Relaxed crystal structures

TaRuGe (Pnma), relaxed in r2SCAN:
{"group": "Pnma", "cell": {"a": 6.304, "b": 3.958, "c": 7.365}, "sites": [["Ta", "4c", 0.9776, 0.25, 0.1905], ["Ru", "4c", 0.3494, 0.25, 0.9385], ["Ge", "4c", 0.2366, 0.25, 0.6197]]}

IrZnGe (Pnma), relaxed in r2SCAN:
{"group": "Pnma", "cell": {"a": 5.651, "b": 3.752, "c": 8.343}, "sites": [["Ge", "4c", 0.9238, 0.25, 0.1447], ["Zn", "4c", 0.3619, 0.25, 0.9747], ["Ir", "4c", 0.2649, 0.25, 0.6735]]}
